Relaxed structures: Fm-3m Ag(111) on Pnnm CaBr2(110)

12 cells of Ag(111) on 2 of CaBr2(110), with [01-1] along [001]; the film is strained by +0.1% and −4.6% in the plane and +2.0% along its normal. The learned potential PET-MAD placed the film on the substrate, for up to three pairs of terminations. DFT then relaxed up to 6 Å on each side of the interface, with the rest of the substrate held and the rest of the film rigid, and the same atoms of each slab alone.

The interface (Ag60Br32Ca16), relaxed in r2SCAN+rVV10:
108
Lattice="8.6662 0 0 0 9.5426 0 0 0 43.2" pbc="T T F"
Br 4.332 9.337 6.764
Br 8.665 9.337 6.764
Br 2.167 5.943 7.995
Br 6.5 5.943 7.995
Ca 2.165 8.947 8.506
Ca 6.498 8.947 8.506
Ca 0.002 4.182 8.736
Ca 4.335 4.182 8.736
Br 2.17 2.339 9.06
Br 6.503 2.339 9.06
Br 4.332 8.627 10.497
Br 8.665 8.627 10.497
Br 0 4.705 11.493
Br 4.333 4.705 11.493
Br 2.167 1.468 13.11
Br 6.5 1.468 13.11
Ca 2.167 4.346 13.355
Ca 6.5 4.346 13.355
Ca 0 9.117 13.355
Ca 4.333 9.117 13.355
Br 2.167 7.224 13.599
Br 6.5 7.224 13.599
Br 0 4.186 15.257
Br 4.333 4.186 15.257
Br 0 9.49 16.219
Br 4.333 9.49 16.219
Br 2.167 6.452 17.877
Br 6.5 6.452 17.877
Ca 0 4.559 18.121
Ca 4.333 4.559 18.121
Ca 2.167 9.33 18.121
Ca 6.5 9.33 18.121
Br 2.167 2.665 18.366
Br 6.5 2.665 18.366
Br 0.001 9.174 20.11
Br 4.333 9.178 20.111
Br 0.011 5.218 20.846
Br 4.329 5.218 20.846
Ca 2.171 4.68 22.621
Ca 6.503 4.69 22.6
Br 2.167 1.761 22.657
Br 6.509 1.765 22.656
Ca 0.004 9.448 23.105
Ca 4.339 9.46 23.111
Br 2.176 7.551 23.332
Br 6.5 7.551 23.331
Br 4.345 4.391 24.386
Br 8.663 4.414 24.389
Ag 6.559 0.758 26.738
Ag 0.777 0.758 26.752
Ag 3.674 0.758 26.753
Ag 2.225 7.948 26.769
Ag 5.113 7.948 26.81
Ag 8.004 7.948 26.814
Ag 2.224 3.128 26.936
Ag 5.125 3.127 26.921
Ag 7.993 3.127 26.921
Ag 0.788 5.566 26.945
Ag 3.663 5.566 26.944
Ag 6.558 5.566 26.963
Ag 2.225 1.441 29.233
Ag 5.114 1.442 29.228
Ag 8.003 1.442 29.228
Ag 0.787 8.614 29.225
Ag 3.664 8.614 29.224
Ag 6.558 8.616 29.236
Ag 0.778 3.839 29.285
Ag 3.672 3.839 29.286
Ag 6.559 3.84 29.275
Ag 2.226 6.239 29.26
Ag 5.11 6.243 29.279
Ag 8.007 6.243 29.28
Ag 0.781 2.1 31.648
Ag 3.67 2.1 31.648
Ag 6.559 2.1 31.648
Ag 2.225 4.486 31.648
Ag 5.114 4.486 31.648
Ag 8.003 4.486 31.648
Ag 0.781 6.872 31.648
Ag 3.67 6.872 31.648
Ag 6.559 6.872 31.648
Ag 2.225 9.257 31.648
Ag 5.114 9.257 31.648
Ag 8.003 9.257 31.648
Ag 0.78 0.456 34.034
Ag 3.669 0.456 34.034
Ag 6.558 0.456 34.034
Ag 2.225 2.842 34.034
Ag 5.114 2.842 34.034
Ag 8.002 2.842 34.034
Ag 0.78 5.227 34.034
Ag 3.669 5.227 34.034
Ag 6.558 5.227 34.034
Ag 2.225 7.613 34.034
Ag 5.114 7.613 34.034
Ag 8.002 7.613 34.034
Ag 2.221 1.212 36.451
Ag 5.11 1.212 36.451
Ag 7.998 1.212 36.451
Ag 0.777 3.597 36.451
Ag 3.665 3.597 36.451
Ag 6.554 3.597 36.451
Ag 2.221 5.983 36.451
Ag 5.11 5.983 36.451
Ag 7.998 5.983 36.451
Ag 0.777 8.368 36.451
Ag 3.665 8.368 36.451
Ag 6.554 8.368 36.451

The strained slab of Fm-3m Ag(111) alone (Ag60), relaxed in r2SCAN+rVV10:
60
Lattice="8.6662 0 0 0 9.5426 0 0 0 23.04" pbc="T T F"
Ag 0.781 0.775 6.737
Ag 3.67 0.775 6.738
Ag 6.559 0.776 6.738
Ag 2.226 3.161 6.738
Ag 5.114 3.161 6.738
Ag 8.003 3.161 6.738
Ag 0.781 5.547 6.738
Ag 3.67 5.547 6.738
Ag 6.559 5.547 6.738
Ag 2.225 7.932 6.738
Ag 5.114 7.932 6.738
Ag 8.003 7.932 6.737
Ag 2.226 1.502 9.127
Ag 5.115 1.501 9.127
Ag 8.004 1.501 9.127
Ag 0.782 3.887 9.128
Ag 3.671 3.887 9.128
Ag 6.559 3.887 9.128
Ag 2.226 6.273 9.128
Ag 5.115 6.273 9.128
Ag 8.004 6.273 9.128
Ag 0.782 8.658 9.127
Ag 3.671 8.658 9.127
Ag 6.559 8.658 9.127
Ag 0.782 2.206 11.52
Ag 3.671 2.206 11.52
Ag 6.559 2.206 11.52
Ag 2.226 4.592 11.52
Ag 5.115 4.592 11.52
Ag 8.004 4.592 11.52
Ag 0.782 6.977 11.52
Ag 3.671 6.977 11.52
Ag 6.559 6.977 11.52
Ag 2.226 9.363 11.52
Ag 5.115 9.363 11.52
Ag 8.004 9.363 11.52
Ag 0.781 0.562 13.905
Ag 3.67 0.562 13.905
Ag 6.559 0.562 13.905
Ag 2.226 2.947 13.905
Ag 5.114 2.947 13.905
Ag 8.003 2.947 13.905
Ag 0.781 5.333 13.905
Ag 3.67 5.333 13.905
Ag 6.559 5.333 13.905
Ag 2.226 7.719 13.905
Ag 5.114 7.719 13.905
Ag 8.003 7.719 13.905
Ag 2.222 1.317 16.323
Ag 5.111 1.317 16.323
Ag 7.999 1.317 16.323
Ag 0.777 3.703 16.323
Ag 3.666 3.703 16.323
Ag 6.555 3.703 16.323
Ag 2.222 6.088 16.323
Ag 5.111 6.088 16.323
Ag 7.999 6.088 16.323
Ag 0.777 8.474 16.323
Ag 3.666 8.474 16.323
Ag 6.555 8.474 16.323
